Relaxed point defects in CdAsP (I212121)

Each is one defect in a periodic cell, named by the atoms that it adds and removes. Nearby atoms may have rearranged, and its site needn't be the most stable one. Unless it was free, the lattice is the bulk crystal's, which may come from another functional.

Cd in place of one As atom (As15Cd17P16, charge -3), relaxed in r2SCAN:
48
Lattice="0 -7.6237 -8.1724 0 7.6237 -8.1724 9.1906 -7.6237 0" pbc="T T T"
P 2.264 -1.888 -14.936
Cd 3.95 -3.796 -14.282
Cd 0.604 0.11 -14.341
P 6.858 -5.772 -13.63
As 5.747 -4.261 -12.258
As 1.192 -4.223 -12.25
As 8.042 -7.198 -12.233
As 3.442 0.471 -12.222
P 4.629 -5.769 -10.887
P 0.022 1.908 -10.855
Cd 6.288 -0.02 -10.253
Cd 7.533 -11.372 -10.194
Cd 6.29 -7.616 -10.157
Cd 7.543 -3.799 -10.239
Cd 1.656 -0.06 -10.221
Cd 2.966 -4.053 -9.989
P 9.101 -9.452 -9.637
P 4.626 -1.915 -9.628
P 0.031 5.735 -9.584
P 4.57 -9.527 -9.544
As 3.418 -8.051 -8.163
Cd 1.159 -3.555 -8.153
As 5.773 -3.358 -8.207
As 3.499 -0.414 -8.206
As 8.068 -0.425 -8.19
As 1.149 4.263 -8.175
As 5.711 -10.989 -8.149
As 7.999 -8.048 -8.146
P 6.915 -1.903 -6.807
P 6.852 -9.544 -6.727
P 2.406 -1.799 -6.684
Cd 8.516 -11.666 -6.346
Cd 3.939 -3.774 -6.198
Cd 5.197 0.002 -6.185
Cd 5.193 -7.655 -6.088
Cd 8.596 -3.774 -6.063
Cd 0.636 -0.051 -6.129
P 2.299 -5.691 -5.453
P 6.856 -5.701 -5.501
P 2.282 1.908 -5.49
As 8.045 -7.162 -4.133
As 1.102 -4.213 -4.095
As 5.736 -4.22 -4.099
As 3.445 0.425 -4.108
P 4.628 -5.695 -2.677
P 9.168 -5.692 -2.724
Cd 2.891 -3.776 -2.11
Cd 1.686 0.113 -2.008

Cd in place of one As atom (As15Cd17P16, charge +2, atomic moments summing to 0.5 μB), relaxed in r2SCAN:
48
Lattice="0 -7.6237 -8.1724 0 7.6237 -8.1724 9.1906 -7.6237 0" pbc="T T T"
P 2.272 -1.868 -14.995
Cd 3.924 -3.746 -14.254
Cd 0.557 -0.082 -14.242
P 6.874 -5.676 -13.645
As 3.442 0.382 -12.351
As 8.031 -7.158 -12.277
As 5.716 -4.196 -12.252
As 1.072 -4.137 -12.25
P 9.152 -5.66 -10.914
P 4.586 -5.665 -10.834
Cd 6.337 -7.686 -10.25
Cd 7.468 -3.739 -10.252
Cd 2.798 -3.612 -10.257
Cd 6.214 0.009 -10.271
Cd 7.229 -11.891 -10.011
Cd 1.879 0.555 -10.025
P 4.572 -9.501 -9.609
P 4.536 -1.852 -9.566
P 9.148 -1.876 -9.587
As 8.334 -8.417 -8.336
P 0.772 -2.803 -8.314
As 3.43 -8.021 -8.206
Cd 1.741 -5.5 -8.235
As 5.706 -3.327 -8.204
As 8.014 -0.371 -8.216
As 1.125 4.286 -8.204
As 5.667 -10.926 -8.135
As 3.418 -0.421 -8.121
P 6.933 -9.474 -6.838
P 2.131 -1.882 -6.848
P 6.857 -1.848 -6.822
Cd 5.283 -7.537 -6.255
Cd 8.561 -11.441 -6.22
Cd 3.906 -3.724 -6.199
Cd 8.528 -3.743 -6.167
Cd 0.561 0.129 -6.156
Cd 5.207 0.047 -6.114
P 2.273 -5.701 -5.496
P 6.857 -5.637 -5.512
P 2.239 2 -5.449
As 7.98 -7.135 -4.131
As 1.114 -4.192 -4.145
As 5.68 -4.169 -4.141
As 3.431 0.531 -4.09
P 4.535 -5.708 -2.797
P 9.151 -5.674 -2.718
Cd 1.645 -0.152 -2.262
Cd 2.893 -3.759 -2.091

Cd in place of one As atom (As15Cd17P16, charge -2, atomic moments summing to 0.5 μB), loosely relaxed in r2SCAN:
48
Lattice="0 -7.6237 -8.1724 0 7.6237 -8.1724 9.1906 -7.6237 0" pbc="T T T"
P 2.255 -1.897 -14.917
Cd 3.943 -3.8 -14.274
Cd 0.599 0.092 -14.296
P 6.825 -5.764 -13.595
As 1.139 -4.259 -12.298
As 8.016 -7.196 -12.202
As 5.725 -4.248 -12.235
As 3.456 0.451 -12.238
P 0.019 1.926 -10.865
P 4.56 -5.712 -10.828
Cd 2.927 -3.751 -10.274
Cd 7.532 -3.806 -10.217
Cd 1.695 0.025 -10.187
Cd 6.305 0.013 -10.234
Cd 6.251 -7.553 -10.109
Cd 7.594 -11.511 -10.008
P 9.085 -9.403 -9.818
P 4.566 -9.519 -9.564
P 4.634 -1.877 -9.578
P 0.015 5.728 -9.569
As 5.689 -10.979 -8.153
As 8.045 -8.079 -8.191
Cd 1.079 -3.459 -8.226
As 5.749 -3.375 -8.194
As 3.501 -0.387 -8.175
As 8.06 -0.43 -8.169
As 1.158 4.26 -8.175
As 3.419 -8.067 -8.147
P 6.89 -9.564 -6.758
P 6.897 -1.915 -6.801
P 2.433 -1.86 -6.729
Cd 8.503 -11.758 -6.397
Cd 5.225 -7.678 -6.1
Cd 8.564 -3.823 -6.15
Cd 4.013 -3.738 -6.054
Cd 0.656 -0.11 -6.125
Cd 5.199 -0.022 -6.124
P 2.321 -5.694 -5.455
P 6.878 -5.726 -5.487
P 2.285 1.88 -5.497
As 8.056 -7.205 -4.13
As 1.1 -4.211 -4.124
As 5.808 -4.235 -4.054
As 3.45 0.445 -4.068
P 4.625 -5.706 -2.69
P 0 1.886 -2.726
Cd 2.892 -3.761 -2.142
Cd 1.691 0.051 -2.01

Cd in place of one P atom (As16Cd17P15, charge +1), relaxed in r2SCAN:
48
Lattice="0 -7.6237 -8.1724 0 7.6237 -8.1724 9.1906 -7.6237 0" pbc="T T T"
P 2.266 -1.913 -14.927
Cd 3.964 -3.823 -14.328
Cd 0.593 0.007 -14.256
P 6.968 -5.837 -13.631
As 7.847 -7.572 -12.305
As 5.756 -4.344 -12.31
As 3.403 0.549 -12.281
As 1.143 -4.248 -12.25
Cd 9.172 -5.699 -11.167
P 4.611 -5.735 -10.852
Cd 7.356 -3.265 -10.493
Cd 1.824 -0.531 -10.476
Cd 7.495 -11.461 -10.198
Cd 2.918 -3.863 -10.198
Cd 6.272 0.017 -10.206
Cd 6.265 -7.572 -10.099
P 4.627 -1.974 -9.593
P 9.16 -9.569 -9.517
P 4.606 -9.522 -9.513
P 0.044 5.765 -9.522
As 5.778 -3.452 -8.191
As 3.469 -0.445 -8.241
As 5.764 -10.986 -8.138
As 3.437 -8.057 -8.128
As 8.082 -8.029 -8.132
As 1.172 -3.391 -8.147
As 8.026 -0.424 -8.15
As 1.12 4.234 -8.148
P 2.357 -1.894 -6.814
P 6.865 -1.95 -6.804
P 6.913 -9.521 -6.746
Cd 5.185 0.005 -6.186
Cd 8.585 -11.429 -6.094
Cd 5.216 -7.591 -6.144
Cd 4.017 -3.791 -6.134
Cd 8.541 -3.806 -6.102
Cd 0.678 -0.024 -6.09
P 2.311 1.907 -5.458
P 6.889 -5.741 -5.437
P 2.201 -5.585 -5.439
As 8.066 -7.196 -4.064
As 5.737 -4.26 -4.053
As 1.332 -3.833 -4.123
As 3.465 0.431 -4.079
P 4.577 -5.719 -2.651
P 0.005 1.906 -2.667
Cd 1.716 0.059 -2.013
Cd 2.951 -3.82 -1.933

Cd in place of one P atom (As16Cd17P15, charge +3), relaxed in r2SCAN:
48
Lattice="0 -7.6237 -8.1724 0 7.6237 -8.1724 9.1906 -7.6237 0" pbc="T T T"
P 2.251 -1.956 -14.949
Cd 3.931 -3.872 -14.354
Cd 0.538 -0.099 -14.255
P 7.05 -5.813 -13.53
As 5.713 -4.362 -12.308
As 3.402 0.555 -12.303
As 1.148 -4.282 -12.236
As 8.089 -7.293 -12.099
P 4.597 -5.777 -10.855
Cd 0.38 2.149 -10.878
Cd 7.315 -3.253 -10.553
Cd 1.859 -0.557 -10.441
Cd 7.488 -11.494 -10.185
Cd 2.927 -3.912 -10.178
Cd 6.235 0.025 -10.234
Cd 6.252 -7.631 -10.149
P 4.604 -1.974 -9.572
P 4.596 -9.557 -9.522
P 9.145 -9.585 -9.549
P 0.008 5.733 -9.545
As 3.397 -8.105 -8.152
As 8.046 -8.057 -8.157
As 1.166 -3.394 -8.185
As 5.756 -3.449 -8.182
As 3.525 -0.406 -8.217
As 7.988 -0.436 -8.162
As 1.043 4.205 -8.16
As 5.748 -11.016 -8.127
P 2.3 -1.849 -6.856
P 6.864 -1.967 -6.79
P 6.889 -9.537 -6.749
Cd 8.569 -11.472 -6.196
Cd 5.197 -7.595 -6.182
Cd 0.619 0.013 -6.138
Cd 5.251 0.001 -6.103
Cd 8.529 -3.811 -6.024
Cd 4.006 -3.653 -6.032
P 2.163 -5.648 -5.473
P 2.29 1.873 -5.459
P 6.852 -5.748 -5.443
As 1.519 -3.696 -4.402
As 8.033 -7.217 -4.085
As 3.447 0.397 -4.087
As 5.733 -4.267 -4.04
P 9.16 -5.759 -2.679
P 4.534 -5.701 -2.657
Cd 2.903 -3.784 -1.975
Cd 1.688 0.046 -2.018

Cd in place of one P atom (As16Cd17P15, charge -1), loosely relaxed in r2SCAN:
48
Lattice="0 -7.6237 -8.1724 0 7.6237 -8.1724 9.1906 -7.6237 0" pbc="T T T"
P 2.254 -1.849 -14.865
Cd 3.905 -3.811 -14.32
Cd 0.546 0.013 -14.119
P 6.864 -5.744 -13.666
As 5.675 -4.285 -12.308
As 7.841 -7.278 -12.24
As 1.145 -4.247 -12.234
As 3.407 0.458 -12.207
P 4.578 -5.718 -10.833
Cd 0.157 1.959 -10.783
Cd 7.46 -3.376 -10.535
Cd 7.523 -11.401 -10.204
Cd 6.205 -7.679 -10.181
Cd 2.901 -3.824 -10.174
Cd 6.304 -0.016 -10.197
Cd 1.78 0.097 -9.91
P 0.029 -1.924 -9.557
P 4.51 -9.573 -9.519
P 4.676 -2.007 -9.543
P 0.031 5.787 -9.493
As 5.697 -11.036 -8.154
As 8.031 -8.102 -8.164
As 5.844 -3.503 -8.176
As 3.439 -8.047 -8.115
As 1.158 -3.392 -8.14
As 3.592 -0.523 -8.122
As 8.033 -0.421 -8.102
As 1.129 4.298 -8.094
P 6.854 -9.569 -6.78
P 2.37 -1.952 -6.765
P 6.891 -1.973 -6.772
Cd 0.651 -0.022 -6.177
Cd 8.551 -11.42 -6.086
Cd 4.006 -3.889 -6.142
Cd 8.566 -3.841 -6.097
Cd 5.19 -7.641 -6.037
Cd 5.258 -0.077 -6.032
P 6.925 -5.761 -5.449
P 2.202 -5.621 -5.36
P 2.275 1.885 -5.447
As 1.246 -3.797 -4.161
As 8.082 -7.236 -4.071
As 5.772 -4.278 -4.067
As 3.451 0.433 -4.061
P 4.634 -5.754 -2.68
P 9.189 -5.738 -2.681
Cd 1.715 0.06 -1.983
Cd 2.839 -4.009 -1.918

Cd in place of one P atom (As16Cd17P15, charge -3), loosely relaxed in r2SCAN:
48
Lattice="0 -7.6237 -8.1724 0 7.6237 -8.1724 9.1906 -7.6237 0" pbc="T T T"
P 2.289 -1.889 -14.969
Cd 3.975 -3.758 -14.233
Cd 0.625 -0.002 -14.231
P 6.882 -5.748 -13.611
As 7.969 -7.35 -12.331
As 1.125 -4.224 -12.284
As 3.469 0.41 -12.294
As 5.743 -4.229 -12.228
P 4.543 -5.704 -10.88
Cd 0.057 1.951 -10.695
Cd 6.299 -7.575 -10.255
Cd 7.522 -11.418 -10.209
Cd 2.897 -3.761 -10.234
Cd 6.315 0.001 -10.219
Cd 1.737 0.064 -10.085
Cd 7.45 -3.921 -10.009
P 4.572 -9.575 -9.614
P 0.05 -1.959 -9.564
P 4.601 -1.884 -9.553
P 9.128 -1.854 -9.583
As 5.692 -11.048 -8.198
As 3.473 -8.075 -8.198
As 8.028 -8.135 -8.199
As 8.054 -0.369 -8.151
As 1.113 4.278 -8.221
As 1.176 -3.416 -8.132
As 5.711 -3.32 -8.124
As 3.471 -0.422 -8.144
P 6.882 -9.611 -6.806
P 2.334 -1.91 -6.768
P 6.888 -1.855 -6.766
Cd 8.559 -3.827 -6.226
Cd 0.625 0.022 -6.223
Cd 5.219 0.083 -6.155
Cd 8.56 -11.461 -6.074
Cd 5.234 -7.671 -6.106
Cd 3.991 -3.841 -6.12
P 2.333 -5.702 -5.514
P 6.941 -5.742 -5.521
P 2.259 1.92 -5.5
As 1.299 -4.014 -4.255
As 8.083 -7.205 -4.118
As 5.789 -4.28 -4.118
As 3.414 0.458 -4.105
P 4.637 -5.758 -2.745
P 0.005 1.902 -2.719
Cd 2.86 -3.919 -2.082
Cd 1.675 -0.022 -2.054

Cd in place of one P atom (As16Cd17P15, charge +2, atomic moments summing to 0.5 μB), relaxed in r2SCAN:
48
Lattice="0 -7.6237 -8.1724 0 7.6237 -8.1724 9.1906 -7.6237 0" pbc="T T T"
P 2.26 -1.928 -14.937
Cd 3.949 -3.843 -14.337
Cd 0.59 -0.011 -14.279
P 7.009 -5.837 -13.579
As 5.74 -4.361 -12.307
As 3.411 0.544 -12.294
As 7.944 -7.488 -12.234
As 1.152 -4.257 -12.242
Cd 0.091 2.023 -11.052
P 4.608 -5.762 -10.854
Cd 7.336 -3.256 -10.514
Cd 1.837 -0.538 -10.471
Cd 7.49 -11.474 -10.196
Cd 2.93 -3.883 -10.189
Cd 6.263 0.034 -10.213
Cd 6.251 -7.612 -10.118
P 4.626 -1.972 -9.578
P 9.156 -9.579 -9.541
P 4.597 -9.548 -9.513
P 0.03 5.756 -9.534
As 1.172 -3.386 -8.165
As 5.777 -3.448 -8.182
As 3.487 -0.417 -8.244
As 8.013 -0.427 -8.155
As 1.084 4.228 -8.151
As 5.76 -11.002 -8.13
As 3.428 -8.077 -8.137
As 8.067 -8.053 -8.148
P 2.337 -1.868 -6.838
P 6.859 -1.946 -6.79
P 6.904 -9.533 -6.743
Cd 5.216 -7.591 -6.16
Cd 5.195 0.005 -6.158
Cd 8.587 -11.445 -6.132
Cd 8.541 -3.803 -6.069
Cd 3.999 -3.721 -6.073
Cd 0.654 -0.007 -6.113
P 2.202 -5.612 -5.455
P 2.303 1.893 -5.456
P 6.876 -5.736 -5.443
As 1.408 -3.783 -4.221
As 8.054 -7.2 -4.078
As 3.452 0.412 -4.081
As 5.732 -4.262 -4.046
P 4.557 -5.714 -2.654
P 9.181 -5.733 -2.676
Cd 1.704 0.058 -2.008
Cd 2.924 -3.822 -1.938

Cd in place of one P atom (As16Cd17P15, charge -2, atomic moments summing to 0.5 μB), loosely relaxed in r2SCAN:
48
Lattice="0 -7.6237 -8.1724 0 7.6237 -8.1724 9.1906 -7.6237 0" pbc="T T T"
P 2.26 -1.866 -14.893
Cd 3.927 -3.793 -14.279
Cd 0.572 0.004 -14.142
P 6.868 -5.748 -13.622
As 5.695 -4.247 -12.271
As 7.914 -7.285 -12.24
As 1.135 -4.234 -12.248
As 3.426 0.436 -12.224
P 4.558 -5.711 -10.861
Cd 0.072 1.996 -10.654
Cd 7.468 -3.595 -10.329
Cd 7.523 -11.392 -10.202
Cd 6.227 -7.664 -10.224
Cd 2.897 -3.795 -10.19
Cd 6.308 -0.012 -10.192
Cd 1.759 0.126 -9.941
P 4.527 -9.578 -9.547
P 4.645 -1.956 -9.539
P 0.04 -1.926 -9.546
P 9.178 -1.817 -9.515
As 5.697 -11.039 -8.159
As 8.022 -8.113 -8.163
As 3.453 -8.064 -8.131
As 1.157 -3.402 -8.129
As 5.796 -3.422 -8.143
As 3.549 -0.491 -8.111
As 8.031 -0.387 -8.096
As 1.114 4.304 -8.144
P 6.866 -9.589 -6.773
P 2.354 -1.944 -6.752
P 6.893 -1.926 -6.748
Cd 0.64 -0.012 -6.181
Cd 8.556 -11.446 -6.058
Cd 4.008 -3.885 -6.14
Cd 8.563 -3.844 -6.144
Cd 5.247 -0.024 -6.054
Cd 5.205 -7.665 -6.035
P 6.929 -5.756 -5.45
P 2.268 1.894 -5.451
P 2.272 -5.674 -5.436
As 1.289 -3.923 -4.199
As 8.087 -7.228 -4.07
As 5.774 -4.265 -4.078
As 3.428 0.425 -4.066
P 4.642 -5.754 -2.7
P 0 1.9 -2.685
Cd 2.836 -3.994 -1.97
Cd 1.702 0.037 -1.994

As in place of one Cd atom (As17Cd15P16, charge +1), relaxed in r2SCAN:
48
Lattice="0 -7.6237 -8.1724 0 7.6237 -8.1724 9.1906 -7.6237 0" pbc="T T T"
P 2.386 -1.861 -15.03
Cd 4.012 -3.835 -14.302
As 0.738 -0.184 -14.133
P 6.88 -5.72 -13.617
As 1.155 -4.215 -12.254
As 3.441 0.304 -12.28
As 7.968 -7.171 -12.182
As 5.755 -4.211 -12.24
P 4.588 -5.688 -10.863
P 0.018 1.896 -10.848
Cd 6.256 -0.049 -10.329
Cd 7.481 -11.423 -10.239
Cd 6.213 -7.631 -10.219
Cd 2.944 -3.79 -10.215
Cd 7.562 -3.773 -10.21
Cd 1.675 -0.015 -10.187
P 4.587 -9.547 -9.605
P 9.178 -9.539 -9.583
P 4.642 -1.91 -9.536
P 0.046 5.783 -9.52
As 5.726 -11.021 -8.2
As 8.034 -8.076 -8.185
As 3.505 -8.015 -8.241
As 1.153 -3.383 -8.207
As 3.464 -0.452 -8.154
As 1.136 4.279 -8.152
As 5.828 -3.341 -8.142
As 8.139 -0.383 -8.078
P 6.896 -9.574 -6.81
P 2.282 -1.934 -6.786
P 6.93 -1.858 -6.717
Cd 8.551 -11.501 -6.213
Cd 5.265 -7.644 -6.168
Cd 0.623 0.025 -6.179
Cd 3.991 -3.777 -6.144
Cd 8.566 -3.765 -6.056
Cd 5.201 0.036 -6.114
P 2.254 -5.874 -5.537
P 6.888 -5.727 -5.484
P 2.283 1.931 -5.485
As 1.107 -4.348 -4.172
As 8.065 -7.174 -4.094
As 5.684 -4.293 -4.101
As 3.44 0.474 -4.091
P 4.516 -5.769 -2.729
P 9.179 -5.688 -2.699
Cd 2.873 -3.821 -2.075
Cd 1.693 0.066 -2.058

As in place of one Cd atom (As17Cd15P16, charge +3), relaxed in r2SCAN:
48
Lattice="0 -7.6237 -8.1724 0 7.6237 -8.1724 9.1906 -7.6237 0" pbc="T T T"
P 2.23 -1.794 -14.867
Cd 4.029 -4.013 -14.365
As 0.645 0.022 -14.284
P 6.945 -5.756 -13.745
As 8.096 -7.207 -12.311
As 5.858 -4.271 -12.305
As 3.411 0.315 -12.293
As 1.172 -4.234 -12.214
P 4.672 -5.728 -10.919
P 0.068 1.843 -10.92
Cd 6.162 -0.15 -10.538
Cd 7.446 -11.461 -10.191
Cd 2.998 -3.824 -10.236
Cd 7.598 -3.783 -10.245
Cd 1.677 -0.107 -10.231
Cd 6.188 -7.524 -9.946
P 9.165 -9.588 -9.596
P 4.478 -9.494 -9.505
P 4.669 -1.965 -9.543
P 0.073 5.792 -9.522
As 5.675 -10.971 -8.165
As 8.073 -8.109 -8.172
As 1.173 -3.422 -8.234
As 3.474 -0.471 -8.211
As 3.408 -7.957 -8.122
As 5.879 -3.377 -8.144
As 8.111 -0.388 -8.13
As 1.101 4.327 -8.05
P 6.876 -9.55 -6.779
P 2.279 -1.936 -6.839
P 6.944 -1.865 -6.723
Cd 8.576 -11.461 -6.265
Cd 5.187 0.022 -6.174
Cd 5.265 -7.603 -6.142
Cd 4.069 -3.58 -6.057
Cd 0.648 -0.005 -6.145
Cd 8.549 -3.77 -5.994
P 2.241 -5.849 -5.56
P 6.872 -5.695 -5.449
P 2.278 1.898 -5.449
As 1.123 -4.315 -4.202
As 8.071 -7.16 -4.097
As 3.477 0.43 -4.093
As 5.666 -4.286 -4.044
P 4.459 -5.774 -2.712
P 9.172 -5.699 -2.664
Cd 2.854 -3.796 -2.041
Cd 1.717 0.106 -2.035

As in place of one Cd atom (As17Cd15P16, charge -1), relaxed in r2SCAN:
48
Lattice="0 -7.6237 -8.1724 0 7.6237 -8.1724 9.1906 -7.6237 0" pbc="T T T"
P 2.427 -1.865 -14.972
Cd 4.006 -3.796 -14.303
P 6.817 -5.706 -13.647
As 0.864 -0.314 -13.646
As 1.145 -4.223 -12.293
As 7.912 -7.148 -12.213
As 5.724 -4.206 -12.246
As 3.69 0.452 -12.128
P 4.556 -5.689 -10.868
Cd 1.512 -0.46 -10.856
P 9.139 -5.786 -10.777
Cd 7.507 -11.449 -10.218
Cd 6.205 -7.616 -10.212
Cd 2.903 -3.776 -10.243
Cd 7.541 -3.798 -10.205
Cd 6.325 0.054 -10.133
P 4.591 -9.517 -9.576
P 4.558 -1.877 -9.603
P -0.001 5.75 -9.583
P 9.158 -9.603 -9.514
As 5.754 -10.992 -8.187
As 8.053 -8.073 -8.185
As 3.502 -8.004 -8.189
As 5.734 -3.323 -8.21
As 3.338 -0.435 -8.235
As 8.062 -0.354 -8.216
As 1.167 4.331 -8.156
As 1.146 -3.437 -8.149
P 6.881 -1.819 -6.851
P 6.923 -9.554 -6.781
P 2.289 -1.938 -6.789
Cd 5.128 0.058 -6.263
Cd 0.631 0.017 -6.15
Cd 8.567 -11.533 -6.149
Cd 5.285 -7.643 -6.105
Cd 3.983 -3.787 -6.127
Cd 8.557 -3.681 -6.132
P 6.926 -5.671 -5.545
P 2.303 1.926 -5.506
P 2.307 -5.945 -5.373
As 8.04 -7.15 -4.141
As 1.116 -4.419 -4.068
As 5.794 -4.179 -4.141
As 3.438 0.462 -4.108
P 9.184 -5.702 -2.736
P 4.731 -5.595 -2.636
Cd 1.677 0.027 -2.055
Cd 2.893 -3.822 -2.045

As in place of one Cd atom (As17Cd15P16, charge -3), loosely relaxed in r2SCAN:
48
Lattice="0 -7.6237 -8.1724 0 7.6237 -8.1724 9.1906 -7.6237 0" pbc="T T T"
P 2.394 -1.95 -14.932
Cd 4.007 -3.817 -14.262
P 6.817 -5.734 -13.653
As 0.685 -0.847 -13.62
As 3.64 0.617 -12.328
As 7.881 -7.213 -12.235
As 1.164 -4.35 -12.178
As 5.728 -4.253 -12.221
Cd 1.528 -0.567 -11.066
P 9.184 -5.834 -10.873
P 4.56 -5.718 -10.822
Cd 7.551 -11.436 -10.207
Cd 6.222 -7.648 -10.207
Cd 7.578 -3.888 -10.182
Cd 2.874 -3.802 -10.208
Cd 6.274 0.074 -10.18
P 4.484 -1.84 -9.694
P 0.005 5.69 -9.563
P 9.182 -9.583 -9.496
P 4.589 -9.531 -9.514
As 5.663 -3.296 -8.298
As 3.286 -0.369 -8.332
As 8.02 -0.393 -8.253
As 8.063 -8.064 -8.171
As 5.777 -11.002 -8.142
As 3.481 -8.043 -8.11
As 1.153 -3.389 -8.101
As 1.158 4.239 -8.128
P 6.739 -1.807 -6.934
P 6.916 -9.524 -6.751
P 2.328 -1.847 -6.801
Cd 5.078 0.094 -6.327
Cd 4.005 -3.801 -6.175
Cd 8.567 -11.484 -6.078
Cd 5.363 -7.48 -6.144
Cd 0.631 0.022 -6.126
Cd 8.628 -3.211 -5.799
P 2.375 -5.684 -5.589
P 7.055 -5.547 -5.547
P 2.323 1.873 -5.438
As 8.023 -7.13 -4.14
As 1.166 -4.351 -4.102
As 5.868 -4.114 -4.118
As 3.478 0.402 -4.065
P 4.709 -5.572 -2.723
P 0.021 1.821 -2.634
Cd 2.872 -3.848 -2.005
Cd 1.706 -0.05 -1.994

As in place of one Cd atom (As17Cd15P16, charge +2, atomic moments summing to 0.5 μB), relaxed in r2SCAN:
48
Lattice="0 -7.6237 -8.1724 0 7.6237 -8.1724 9.1906 -7.6237 0" pbc="T T T"
P 2.32 -1.84 -14.972
Cd 4.011 -3.891 -14.321
As 0.69 -0.106 -14.194
P 6.911 -5.732 -13.667
As 5.798 -4.229 -12.269
As 3.425 0.308 -12.284
As 7.997 -7.17 -12.198
As 1.166 -4.224 -12.237
P 4.628 -5.708 -10.89
P 0.046 1.885 -10.873
Cd 6.219 -0.096 -10.418
Cd 7.466 -11.442 -10.22
Cd 2.969 -3.806 -10.223
Cd 7.572 -3.765 -10.228
Cd 1.676 -0.061 -10.212
Cd 6.209 -7.593 -10.103
P 9.173 -9.564 -9.592
P 4.536 -9.523 -9.564
P 4.658 -1.94 -9.535
P 0.059 5.788 -9.528
As 5.702 -10.993 -8.183
As 8.052 -8.094 -8.182
As 3.46 -7.985 -8.193
As 1.159 -3.405 -8.221
As 3.47 -0.461 -8.18
As 5.854 -3.358 -8.136
As 8.137 -0.386 -8.097
As 1.116 4.295 -8.117
P 6.886 -9.558 -6.793
P 2.28 -1.937 -6.815
P 6.944 -1.862 -6.715
Cd 8.564 -11.476 -6.233
Cd 5.261 -7.622 -6.158
Cd 0.636 0.011 -6.163
Cd 4.016 -3.701 -6.105
Cd 5.199 0.03 -6.144
Cd 8.562 -3.772 -6.029
P 2.242 -5.87 -5.551
P 6.879 -5.713 -5.469
P 2.284 1.918 -5.473
As 1.121 -4.333 -4.188
As 8.069 -7.167 -4.097
As 5.675 -4.291 -4.076
As 3.459 0.455 -4.097
P 4.493 -5.774 -2.721
P 9.179 -5.694 -2.685
Cd 2.867 -3.813 -2.062
Cd 1.705 0.082 -2.056

As in place of one Cd atom (As17Cd15P16, charge -2, atomic moments summing to 0.5 μB), loosely relaxed in r2SCAN:
48
Lattice="0 -7.6237 -8.1724 0 7.6237 -8.1724 9.1906 -7.6237 0" pbc="T T T"
P 2.425 -1.931 -14.962
Cd 4.031 -3.824 -14.284
P 6.821 -5.724 -13.657
As 0.743 -0.959 -13.515
As 7.898 -7.211 -12.254
As 3.651 0.546 -12.297
As 1.163 -4.291 -12.202
As 5.74 -4.231 -12.23
P 9.156 -5.814 -10.88
Cd 1.568 -0.428 -10.882
P 4.565 -5.704 -10.848
Cd 7.528 -11.417 -10.234
Cd 6.218 -7.637 -10.224
Cd 7.563 -3.862 -10.168
Cd 2.896 -3.791 -10.21
Cd 6.3 0.089 -10.137
P 4.53 -1.859 -9.655
P 9.172 -9.579 -9.522
P 4.578 -9.519 -9.535
P 9.186 -1.906 -9.535
As 3.311 -0.39 -8.308
As 5.769 -10.993 -8.169
As 8.064 -8.051 -8.191
As 5.68 -3.315 -8.249
As 8.054 -0.37 -8.183
As 3.489 -8.01 -8.142
As 1.147 -3.395 -8.13
As 1.178 4.259 -8.145
P 6.771 -1.813 -6.892
P 6.92 -9.521 -6.784
P 2.313 -1.872 -6.808
Cd 5.083 0.087 -6.294
Cd 5.355 -7.51 -6.152
Cd 3.946 -3.854 -6.169
Cd 8.565 -11.479 -6.103
Cd 0.629 0.027 -6.139
Cd 8.606 -3.38 -5.925
P 2.316 -5.791 -5.531
P 7.016 -5.568 -5.533
P 2.308 1.913 -5.466
As 8.028 -7.124 -4.136
As 1.154 -4.355 -4.108
As 5.828 -4.109 -4.134
As 3.451 0.438 -4.086
P 4.702 -5.591 -2.734
P 0.005 1.87 -2.661
Cd 2.881 -3.839 -2.04
Cd 1.686 -0.018 -2.02

P in place of one Cd atom (As16Cd15P17, charge +1), loosely relaxed in r2SCAN:
48
Lattice="0 -7.6237 -8.1724 0 7.6237 -8.1724 9.1906 -7.6237 0" pbc="T T T"
P 2.424 -1.773 -15.096
Cd 3.995 -3.791 -14.271
P 0.872 -0.44 -14.094
P 6.814 -5.669 -13.599
As 7.932 -7.184 -12.26
As 3.459 0.227 -12.294
As 1.15 -4.2 -12.212
As 5.723 -4.169 -12.199
P 9.167 -5.761 -10.891
P 4.578 -5.68 -10.839
Cd 6.195 -0.172 -10.53
Cd 6.227 -7.651 -10.299
Cd 7.459 -11.447 -10.202
Cd 2.956 -3.802 -10.161
Cd 7.592 -3.776 -10.177
Cd 1.648 -0.055 -10.25
P 9.168 -9.553 -9.586
P 4.589 -9.55 -9.641
P 4.662 -1.916 -9.482
P 0.024 5.859 -9.435
As 3.566 -7.951 -8.321
As 5.701 -11.01 -8.193
As 8.025 -8.071 -8.207
As 1.141 -3.392 -8.203
As 3.452 -0.428 -8.168
As 5.899 -3.293 -8.08
As 1.161 4.317 -8.14
As 8.332 -0.323 -7.827
P 6.898 -9.564 -6.82
P 2.26 -1.913 -6.805
P 6.944 -1.803 -6.613
Cd 8.528 -11.524 -6.227
Cd 5.286 -7.614 -6.207
Cd 0.614 0.068 -6.22
Cd 4.024 -3.612 -6.057
Cd 5.165 0.104 -6.137
Cd 8.586 -3.693 -5.98
P 2.166 -6.125 -5.631
P 6.893 -5.701 -5.488
P 2.264 1.965 -5.474
As 1.124 -4.494 -4.276
As 8.074 -7.159 -4.11
As 5.668 -4.316 -4.08
As 3.421 0.504 -4.089
P 4.479 -5.808 -2.75
P 9.16 -5.685 -2.679
Cd 2.846 -3.855 -2.094
Cd 1.677 0.071 -2.071
